Relaxed structures: P-1 HfZrO4(001) [baddeleyite (001)] on Fm-3m HfO2(110)

2 cells of HfZrO4(001) on 3 of HfO2(110), with [010] along [001]; the film is strained by +4.4% and −3.0% in the plane and −0.3% along its normal. The learned potential PET-MAD placed the film on the substrate, for up to three pairs of terminations. DFT then relaxed up to 6 Å on each side of the interface, with the rest of the substrate held and the rest of the film rigid, and the same atoms of each slab alone.

The interface (49 Hf, 130 O and 16 Zr atoms), relaxed in r2SCAN+rVV10:
195
Lattice="0 5.0379 0 -10.6871 0 0 0 0 53.76" pbc="T T F"
O -8.905 1.212 6.918
O -5.343 1.212 6.918
O -1.781 1.212 6.918
O -8.905 3.824 6.915
O -5.343 3.824 6.915
O -1.781 3.824 6.915
Hf -7.124 5.034 7.173
Hf -3.561 5.034 7.173
Hf 0.001 5.034 7.173
Hf -8.904 2.517 8.57
Hf -5.342 2.517 8.57
Hf -1.779 2.517 8.57
O -10.686 1.262 8.742
O -7.124 1.262 8.742
O -3.561 1.262 8.742
O -10.685 3.763 8.741
O -7.123 3.763 8.741
O -3.56 3.763 8.741
O -8.905 1.262 10.522
O -5.343 1.262 10.522
O -1.78 1.262 10.522
O -8.905 3.783 10.522
O -5.343 3.783 10.522
O -1.781 3.783 10.522
Hf -7.126 0 10.594
Hf -3.563 0 10.594
Hf -0.001 0 10.594
O -7.125 1.26 12.308
O -3.562 1.26 12.308
O 0 1.26 12.308
Hf -8.906 2.519 12.308
Hf -5.343 2.519 12.308
Hf -1.781 2.519 12.308
O -7.125 3.779 12.308
O -3.562 3.779 12.308
O 0 3.779 12.308
Hf -7.125 0 14.089
Hf -3.562 0 14.089
Hf 0 0 14.089
O -8.906 1.26 14.089
O -5.343 1.26 14.089
O -1.781 1.26 14.089
O -8.906 3.779 14.089
O -5.343 3.779 14.089
O -1.781 3.779 14.089
O -7.125 1.26 15.87
O -3.562 1.26 15.87
O 0 1.26 15.87
Hf -8.906 2.519 15.87
Hf -5.343 2.519 15.87
Hf -1.781 2.519 15.87
O -7.125 3.779 15.87
O -3.562 3.779 15.87
O 0 3.779 15.87
Hf -7.125 0 17.651
Hf -3.562 0 17.651
Hf 0 0 17.651
O -8.906 1.26 17.651
O -5.343 1.26 17.651
O -1.781 1.26 17.651
O -8.906 3.779 17.651
O -5.343 3.779 17.651
O -1.781 3.779 17.651
O -7.125 1.26 19.432
O -3.562 1.26 19.432
O 0 1.26 19.432
Hf -8.906 2.519 19.432
Hf -5.343 2.519 19.432
Hf -1.781 2.519 19.432
O -7.125 3.779 19.432
O -3.562 3.779 19.432
O 0 3.779 19.432
O -8.948 1.286 21.085
O -1.863 3.983 21.082
Hf -3.517 0.053 21.154
O -8.864 3.81 21.244
Hf -0.034 5.003 21.208
Hf -7.119 0.015 21.262
O -5.459 1.408 21.308
O -1.632 1.454 21.34
O -5.191 3.91 21.338
O -0.135 3.656 22.832
Hf -8.896 2.491 22.862
O -3.491 1.056 22.983
O -6.966 3.355 23.011
O -7.709 0.761 23.082
Hf -5.132 2.42 23.13
O -10.478 1.137 23.194
Hf -1.657 2.267 23.317
O -3.362 3.5 23.448
O -5.534 0.789 24.302
O -8.97 3.529 24.596
O -1.826 0.764 24.753
Hf -7.154 4.56 24.766
Hf -10.483 4.948 24.794
Hf -3.721 4.97 24.869
O -0.873 3.227 25.19
O -5.346 3.414 25.207
O -8.549 0.739 25.606
O -4.381 1.146 26.49
O -10.667 0.925 26.622
O -2.905 3.842 26.66
O -7.337 3.835 26.796
Hf -0.959 2.645 27.085
Hf -5.764 2.622 27.202
Zr -8.822 0.215 27.593
Zr -3.511 0.139 28.017
O -7.096 1.32 28.014
O -1.966 1.412 28.283
O -10.489 3.829 28.308
O -5.14 3.961 28.659
O -9.898 1.362 29.111
O -4.759 1.522 29.074
O -8.057 4.312 29.461
O -2.581 4.205 29.607
Zr -6.381 0.425 29.891
Zr -0.907 0.474 29.934
Hf -9.275 2.927 30.295
Hf -3.968 2.906 30.413
O -7.589 1.825 30.702
O -2.276 1.734 30.78
O -0.222 4.002 31.234
O -5.605 4.018 31.296
O -10.526 1.482 31.599
O -5.175 1.474 31.603
O -8.553 3.616 32.236
O -3.209 3.616 32.236
Hf -6.777 2.555 32.529
Hf -1.434 2.555 32.529
Zr -9.783 0.027 32.984
Zr -4.44 0.027 32.984
O -8.011 1.112 33.274
O -2.668 1.112 33.274
O -6.072 3.977 33.949
O -0.728 3.977 33.949
O -5.614 1.527 34.175
O -0.271 1.527 34.175
O -9.015 4.387 34.848
O -3.671 4.387 34.848
Zr -7.243 0.436 35.14
Zr -1.9 0.436 35.14
Hf -10.25 2.946 35.593
Hf -4.907 2.946 35.593
O -8.475 1.884 35.887
O -3.131 1.884 35.887
O -6.512 4.026 36.554
O -1.168 4.026 36.554
O -6.072 1.483 36.78
O -0.728 1.483 36.78
O -9.453 3.627 37.447
O -4.11 3.627 37.447
Hf -7.678 2.566 37.74
Hf -2.334 2.566 37.74
Zr -10.684 0.038 38.194
Zr -5.34 0.038 38.194
O -8.912 1.123 38.484
O -3.568 1.123 38.484
O -6.972 3.988 39.159
O -1.629 3.988 39.159
O -6.515 1.538 39.386
O -1.171 1.538 39.386
O -9.915 4.398 40.059
O -4.572 4.398 40.059
Zr -8.144 0.447 40.351
Zr -2.8 0.447 40.351
Hf -5.807 2.957 40.804
Hf -0.463 2.957 40.804
O -9.375 1.895 41.097
O -4.032 1.895 41.097
O -7.397 4.051 41.72
O -2.053 4.051 41.72
O -6.988 1.518 42.073
O -1.644 1.518 42.073
O -10.32 3.707 42.614
O -4.976 3.707 42.614
Hf -8.637 2.559 42.995
Hf -3.293 2.559 42.995
Zr -6.259 0.035 43.396
Zr -0.915 0.035 43.396
O -9.904 1.215 43.823
O -4.56 1.215 43.823
O -7.793 3.957 44.258
O -2.449 3.957 44.258
O -7.522 1.493 44.836
O -2.179 1.493 44.836
O -5.359 4.239 45.208
O -0.015 4.239 45.208
Zr -9.18 0.426 45.744
Zr -3.836 0.426 45.744
Hf -6.66 2.976 45.95
Hf -1.317 2.976 45.95
O -10.454 1.736 46.577
O -5.111 1.736 46.577
O -7.968 4.187 46.841
O -2.624 4.187 46.841

The strained slab of P-1 HfZrO4(001) [baddeleyite (001)] alone (16 Hf, 64 O and 16 Zr atoms), relaxed in r2SCAN+rVV10:
96
Lattice="0 5.0379 0 -10.6871 0 0 0 0 33.6" pbc="T T F"
O -9.96 1.324 6.625
O -4.617 1.324 6.625
O -7.484 3.774 6.921
O -2.14 3.774 6.921
Hf -5.915 2.531 7.521
Hf -0.571 2.531 7.521
Zr -8.75 0.058 7.735
Zr -3.407 0.058 7.735
O -7.216 1.275 8.258
O -1.873 1.275 8.258
O -10.412 4.021 8.646
O -5.068 4.021 8.646
O -10.128 1.555 9.2
O -4.785 1.555 9.2
O -8.031 4.313 9.661
O -2.687 4.313 9.661
Zr -6.321 0.434 10.071
Zr -0.977 0.434 10.071
Hf -9.289 2.949 10.476
Hf -3.945 2.949 10.476
O -7.604 1.809 10.848
O -2.261 1.809 10.848
O -5.598 3.993 11.4
O -0.254 3.993 11.4
O -10.53 1.459 11.742
O -5.186 1.459 11.742
O -8.557 3.615 12.371
O -3.213 3.615 12.371
Hf -6.781 2.553 12.664
Hf -1.438 2.553 12.664
Zr -9.787 0.026 13.118
Zr -4.444 0.026 13.118
O -8.015 1.111 13.408
O -2.672 1.111 13.408
O -6.076 3.976 14.083
O -0.732 3.976 14.083
O -5.618 1.526 14.309
O -0.275 1.526 14.309
O -9.019 4.386 14.983
O -3.675 4.386 14.983
Zr -7.247 0.434 15.275
Zr -1.904 0.434 15.275
Hf -10.254 2.944 15.728
Hf -4.91 2.944 15.728
O -8.479 1.883 16.021
O -3.135 1.883 16.021
O -6.516 4.024 16.689
O -1.172 4.024 16.689
O -6.076 1.481 16.914
O -0.732 1.481 16.914
O -9.457 3.626 17.581
O -4.114 3.626 17.581
Hf -7.682 2.564 17.874
Hf -2.338 2.564 17.874
Zr -5.344 0.036 18.329
Zr -0.001 0.036 18.329
O -8.916 1.122 18.619
O -3.572 1.122 18.619
O -6.976 3.986 19.293
O -1.633 3.986 19.293
O -6.519 1.536 19.52
O -1.175 1.536 19.52
O -9.919 4.396 20.193
O -4.576 4.396 20.193
Zr -8.148 0.445 20.485
Zr -2.804 0.445 20.485
Hf -5.811 2.955 20.938
Hf -0.467 2.955 20.938
O -9.379 1.894 21.232
O -4.035 1.894 21.232
O -7.401 4.049 21.854
O -2.057 4.049 21.854
O -6.992 1.516 22.207
O -1.648 1.516 22.207
O -10.324 3.705 22.749
O -4.98 3.705 22.749
Hf -8.641 2.558 23.13
Hf -3.297 2.558 23.13
Zr -6.263 0.034 23.53
Zr -0.919 0.034 23.53
O -9.908 1.213 23.958
O -4.564 1.213 23.958
O -7.797 3.956 24.393
O -2.453 3.956 24.393
O -7.526 1.492 24.97
O -2.183 1.492 24.97
O -5.363 4.237 25.342
O -0.019 4.237 25.342
Zr -9.184 0.425 25.879
Zr -3.84 0.425 25.879
Hf -6.664 2.974 26.085
Hf -1.321 2.974 26.085
O -10.458 1.734 26.712
O -5.114 1.734 26.712
O -7.972 4.186 26.975
O -2.628 4.186 26.975

The interface (49 Hf, 130 O and 16 Zr atoms), relaxed in r2SCAN+rVV10:
195
Lattice="0 5.0379 0 -10.6871 0 0 0 0 53.76" pbc="T T F"
O -8.905 1.212 6.874
O -5.343 1.212 6.874
O -1.781 1.212 6.874
O -8.905 3.824 6.872
O -5.343 3.824 6.872
O -1.781 3.824 6.872
Hf -7.124 5.034 7.129
Hf -3.561 5.034 7.129
Hf 0.001 5.034 7.129
Hf -8.904 2.517 8.527
Hf -5.342 2.517 8.527
Hf -1.779 2.517 8.527
O -10.686 1.262 8.699
O -7.124 1.262 8.699
O -3.561 1.262 8.699
O -10.685 3.763 8.698
O -7.123 3.763 8.698
O -3.56 3.763 8.698
O -8.905 1.262 10.479
O -5.343 1.262 10.479
O -1.78 1.262 10.479
O -8.905 3.783 10.479
O -5.343 3.783 10.479
O -1.781 3.783 10.479
Hf -7.126 0 10.55
Hf -3.563 0 10.55
Hf -0.001 0 10.55
O -7.125 1.26 12.264
O -3.562 1.26 12.264
O 0 1.26 12.264
Hf -8.906 2.519 12.264
Hf -5.343 2.519 12.264
Hf -1.781 2.519 12.264
O -7.125 3.779 12.264
O -3.562 3.779 12.264
O 0 3.779 12.264
Hf -7.125 0 14.046
Hf -3.562 0 14.046
Hf 0 0 14.046
O -8.906 1.26 14.046
O -5.343 1.26 14.046
O -1.781 1.26 14.046
O -8.906 3.779 14.046
O -5.343 3.779 14.046
O -1.781 3.779 14.046
O -7.125 1.26 15.827
O -3.562 1.26 15.827
O 0 1.26 15.827
Hf -8.906 2.519 15.827
Hf -5.343 2.519 15.827
Hf -1.781 2.519 15.827
O -7.125 3.779 15.827
O -3.562 3.779 15.827
O 0 3.779 15.827
Hf -7.125 0 17.608
Hf -3.562 0 17.608
Hf 0 0 17.608
O -8.906 1.26 17.608
O -5.343 1.26 17.608
O -1.781 1.26 17.608
O -8.906 3.779 17.608
O -5.343 3.779 17.608
O -1.781 3.779 17.608
O -7.125 1.26 19.389
O -3.562 1.26 19.389
O 0 1.26 19.389
Hf -8.906 2.519 19.389
Hf -5.343 2.519 19.389
Hf -1.781 2.519 19.389
O -7.125 3.779 19.389
O -3.562 3.779 19.389
O 0 3.779 19.389
Hf -10.62 0 21.149
Hf -3.548 0.002 21.115
O -1.748 0.997 21.111
O -5.25 3.68 21.135
O -8.895 1.132 21.155
O -5.385 1.225 21.186
O -8.8 3.662 21.246
Hf -7.066 5.018 21.221
O -2.121 3.465 21.275
O -0.218 3.749 22.804
O -0.029 1.248 22.862
O -3.622 1.259 22.886
Hf -5.343 2.549 22.941
O -7.226 1.682 23.009
Hf -9.1 2.467 22.987
Hf -1.835 2.402 23.109
O -6.391 4.356 23.103
O -3.629 3.697 23.534
O -8.781 4.163 24.007
O -1.766 0.768 24.51
Hf -10.611 4.877 24.569
Hf -3.654 0.226 24.825
Hf -7.299 0.408 24.762
O -9.214 1.424 24.886
O -5.332 1.417 24.872
O -1.273 3.223 25.023
O -6.785 3.747 25.631
O -4.266 4.125 26.412
O -10.191 4.274 26.53
O -2.783 1.466 26.739
O -7.376 1.212 26.777
Zr -1.023 2.697 26.967
Zr -6.05 2.819 27.11
Hf -8.898 0.211 27.792
Hf -3.575 0.148 28.008
O -7.316 3.931 28.24
O -1.854 4.024 28.154
O -10.501 1.527 28.292
O -5.171 1.286 28.706
O -4.821 3.78 29.022
O -9.971 4.059 29.207
O -8.069 1.076 29.534
O -2.652 1.06 29.624
Hf -6.387 4.895 29.918
Hf -0.994 4.87 29.982
Zr -9.34 2.457 30.343
Zr -4.072 2.377 30.394
O -2.335 3.558 30.731
O -7.675 3.58 30.793
O -5.707 1.306 31.34
O -0.307 1.33 31.255
O -5.232 3.884 31.596
O -10.629 3.882 31.653
O -8.661 1.72 32.271
O -3.317 1.72 32.271
Zr -6.889 2.807 32.563
Zr -1.546 2.807 32.563
Hf -9.896 0.279 33.016
Hf -4.553 0.279 33.016
O -8.121 4.255 33.309
O -2.777 4.255 33.309
O -6.158 1.359 33.977
O -0.814 1.359 33.977
O -5.718 3.854 34.202
O -0.374 3.854 34.202
O -9.099 0.961 34.869
O -3.756 0.961 34.869
Hf -7.324 4.937 35.162
Hf -1.98 4.937 35.162
Zr -10.33 2.409 35.617
Zr -4.986 2.409 35.617
O -8.558 3.494 35.907
O -3.214 3.494 35.907
O -6.618 1.321 36.581
O -1.275 1.321 36.581
O -6.161 3.909 36.808
O -0.818 3.909 36.808
O -9.561 1.731 37.481
O -4.218 1.731 37.481
Zr -7.79 2.818 37.773
Zr -2.446 2.818 37.773
Hf -5.453 0.29 38.226
Hf -0.11 0.29 38.226
O -9.021 4.266 38.52
O -3.678 4.266 38.52
O -7.058 1.37 39.187
O -1.715 1.37 39.187
O -6.618 3.865 39.413
O -1.275 3.865 39.413
O -10 0.971 40.08
O -4.656 0.971 40.08
Hf -8.224 4.947 40.373
Hf -2.881 4.947 40.373
Zr -5.887 2.42 40.827
Zr -0.543 2.42 40.827
O -9.458 3.505 41.117
O -4.115 3.505 41.117
O -7.508 1.332 41.752
O -2.164 1.332 41.752
O -7.085 3.9 42.098
O -1.742 3.9 42.098
O -10.447 1.687 42.651
O -5.104 1.687 42.651
Zr -8.751 2.846 43.03
Zr -3.407 2.846 43.03
Hf -6.392 0.327 43.427
Hf -1.048 0.327 43.427
O -10.024 4.21 43.844
O -4.681 4.21 43.844
O -7.931 1.417 44.293
O -2.587 1.417 44.293
O -7.615 3.921 44.851
O -2.271 3.921 44.851
O -5.474 1.164 45.228
O -0.13 1.164 45.228
Hf -9.263 5.007 45.718
Hf -3.92 5.007 45.718
Zr -6.744 2.443 46.008
Zr -1.401 2.443 46.008
O -10.499 3.687 46.586
O -5.155 3.687 46.586
O -8.063 1.2 46.864
O -2.719 1.2 46.864

The strained slab of P-1 HfZrO4(001) [baddeleyite (001)] alone (16 Hf, 64 O and 16 Zr atoms), relaxed in r2SCAN+rVV10:
96
Lattice="0 5.0379 0 -10.6871 0 0 0 0 33.6" pbc="T T F"
O -10.045 4.053 6.634
O -4.701 4.053 6.634
O -7.623 1.566 6.93
O -2.28 1.566 6.931
Zr -6.013 2.81 7.486
Zr -0.67 2.81 7.486
Hf -8.845 0.239 7.782
Hf -3.502 0.239 7.782
O -7.293 4.081 8.262
O -1.95 4.081 8.262
O -10.496 1.324 8.65
O -5.152 1.324 8.65
O -10.192 3.823 9.199
O -4.848 3.823 9.199
O -8.096 1.022 9.666
O -2.752 1.022 9.666
Hf -6.382 4.918 10.067
Hf -1.039 4.918 10.067
Zr -9.365 2.401 10.468
Zr -4.022 2.401 10.468
O -7.667 3.554 10.839
O -2.324 3.554 10.839
O -5.689 1.342 11.397
O -0.345 1.343 11.397
O -10.606 3.913 11.741
O -5.262 3.913 11.741
O -8.657 1.735 12.376
O -3.314 1.735 12.376
Zr -6.886 2.822 12.668
Zr -1.542 2.822 12.668
Hf -9.892 0.294 13.121
Hf -4.549 0.294 13.121
O -8.117 4.27 13.415
O -2.773 4.27 13.415
O -6.154 1.374 14.082
O -0.81 1.374 14.082
O -5.714 3.869 14.308
O -0.37 3.869 14.308
O -9.095 0.976 14.975
O -3.752 0.976 14.975
Hf -7.32 4.952 15.268
Hf -1.976 4.952 15.268
Zr -10.326 2.424 15.722
Zr -4.982 2.424 15.722
O -8.554 3.509 16.012
O -3.21 3.509 16.012
O -6.615 1.336 16.687
O -1.271 1.336 16.687
O -6.157 3.924 16.914
O -0.814 3.924 16.914
O -9.557 1.746 17.587
O -4.214 1.746 17.587
Zr -7.786 2.833 17.879
Zr -2.442 2.833 17.879
Hf -5.449 0.305 18.332
Hf -0.106 0.305 18.332
O -9.017 4.281 18.625
O -3.674 4.281 18.625
O -7.054 1.385 19.293
O -1.711 1.385 19.293
O -6.614 3.88 19.518
O -1.271 3.88 19.518
O -9.996 0.986 20.185
O -4.652 0.986 20.185
Hf -8.22 4.963 20.478
Hf -2.877 4.963 20.478
Zr -5.883 2.435 20.933
Zr -0.539 2.435 20.933
O -9.454 3.52 21.223
O -4.111 3.52 21.223
O -7.504 1.347 21.857
O -2.16 1.347 21.857
O -7.081 3.915 22.204
O -1.738 3.915 22.204
O -10.443 1.702 22.756
O -5.1 1.702 22.756
Zr -8.747 2.861 23.135
Zr -3.403 2.861 23.135
Hf -6.388 0.342 23.533
Hf -1.044 0.342 23.533
O -10.02 4.225 23.949
O -4.677 4.225 23.949
O -7.927 1.431 24.399
O -2.583 1.431 24.399
O -7.611 3.936 24.956
O -2.268 3.936 24.956
O -5.47 1.179 25.334
O -0.126 1.179 25.334
Hf -9.259 5.022 25.823
Hf -3.916 5.022 25.823
Zr -6.741 2.458 26.113
Zr -1.397 2.458 26.113
O -10.495 3.702 26.692
O -5.152 3.702 26.692
O -8.059 1.215 26.97
O -2.715 1.215 26.97
